Relaxed structures: F-43m BeTe(110) on Fm-3m BaO(100)

2 cells of BeTe(110) on 3 of BaO(100), with [1-10] along [011]; the film is strained by +3.6% and −2.3% in the plane and −0.7% along its normal. The learned potential PET-MAD placed the film on the substrate, for up to three pairs of terminations. DFT then relaxed up to 6 Å on each side of the interface, with the rest of the substrate held and the rest of the film rigid, and the same atoms of each slab alone.

The interface (21 Ba, 20 Be, 21 O and 20 Te atoms), relaxed in r2SCAN+rVV10:
82
Lattice="3.9007 0 0 0 11.702 0 0 0 51.2" pbc="T T F"
Ba 3.9 3.9 6.546
Ba 3.9 7.8 6.546
Ba 3.9 11.701 6.546
O 1.946 1.942 6.684
O 1.946 5.843 6.684
O 1.946 9.743 6.684
O 3.893 0.004 9.217
O 3.893 3.905 9.217
O 3.893 7.806 9.217
Ba 1.953 1.954 9.275
Ba 1.953 5.855 9.275
Ba 1.953 9.755 9.275
Ba 0 0 12.056
O 1.95 1.95 12.056
Ba 0 3.901 12.056
O 1.95 5.851 12.056
Ba 0 7.801 12.056
O 1.95 9.752 12.056
O 0 0 14.814
Ba 1.95 1.95 14.814
O 0 3.901 14.814
Ba 1.95 5.851 14.814
O 0 7.801 14.814
Ba 1.95 9.752 14.814
Ba 0 0 17.572
O 1.95 1.95 17.572
Ba 0 3.901 17.572
O 1.95 5.851 17.572
Ba 0 7.801 17.572
O 1.95 9.752 17.572
Ba 1.952 1.962 20.344
Ba 1.952 9.749 20.337
O 0.002 3.905 20.441
Ba 1.953 5.844 20.365
O 0.002 7.801 20.412
O 0.002 11.696 20.404
O 1.956 1.952 22.921
O 1.954 9.76 22.945
O 1.955 5.837 22.969
Ba 0.002 0.006 23.052
Ba 0.004 3.883 23.119
Ba 0.002 7.813 23.079
Te 0.025 1.058 26.63
Te 0.027 6.869 26.655
Be 1.977 5.687 27.218
Be 1.976 11.556 27.203
Be 0.026 2.388 28.688
Te 1.977 3.854 28.733
Be 0.026 8.246 28.683
Te 1.976 9.715 28.716
Te 0.026 0.953 30.699
Be 1.977 5.333 30.716
Te 0.026 6.81 30.699
Be 1.977 11.177 30.71
Be 0.025 2.401 32.684
Te 1.976 3.876 32.683
Be 0.025 8.252 32.684
Te 1.976 9.726 32.683
Te 0.026 0.95 34.665
Be 1.976 5.327 34.666
Te 0.026 6.801 34.665
Be 1.976 11.178 34.666
Be 0.025 2.401 36.648
Te 1.976 3.876 36.647
Be 0.025 8.252 36.648
Te 1.976 9.726 36.647
Te 0.026 0.95 38.628
Be 1.976 5.327 38.629
Te 0.026 6.801 38.628
Be 1.976 11.178 38.629
Be 0.026 2.41 40.589
Te 1.978 3.884 40.606
Be 0.026 8.261 40.589
Te 1.978 9.735 40.606
Te 0.028 0.942 42.564
Be 1.977 5.321 42.631
Te 0.028 6.793 42.564
Be 1.977 11.172 42.631
Be 0.026 2.817 44.032
Be 0.026 8.668 44.032
Te 1.977 3.97 44.674
Te 1.977 9.821 44.674

The strained slab of F-43m BeTe(110) alone (20 Be and 20 Te atoms), relaxed in r2SCAN+rVV10:
40
Lattice="3.9007 0 0 0 11.702 0 0 0 32" pbc="T T F"
Te 0.023 1.052 6.982
Te 0.023 6.904 6.982
Be 1.972 5.75 7.624
Be 1.972 11.601 7.623
Be 0.022 2.403 9.025
Be 0.022 8.254 9.025
Te 1.973 3.875 9.092
Te 1.973 9.726 9.092
Te 0.023 0.967 11.05
Be 1.972 5.343 11.067
Te 0.023 6.818 11.05
Be 1.972 11.194 11.067
Be 0.021 2.409 13.028
Te 1.971 3.883 13.027
Be 0.021 8.26 13.028
Te 1.971 9.734 13.027
Te 0.021 0.958 15.009
Be 1.971 5.334 15.01
Te 0.021 6.809 15.009
Be 1.971 11.185 15.01
Be 0.021 2.409 16.992
Te 1.971 3.883 16.991
Be 0.021 8.26 16.992
Te 1.971 9.734 16.991
Te 0.021 0.958 18.972
Be 1.971 5.334 18.973
Te 0.021 6.809 18.972
Be 1.971 11.185 18.973
Be 0.022 2.417 20.933
Te 1.973 3.892 20.95
Be 0.022 8.268 20.933
Te 1.973 9.743 20.95
Te 0.023 0.949 22.908
Te 0.023 6.8 22.908
Be 1.973 5.329 22.975
Be 1.973 11.18 22.975
Be 0.021 2.824 24.377
Be 0.021 8.675 24.377
Te 1.973 3.978 25.018
Te 1.973 9.829 25.018
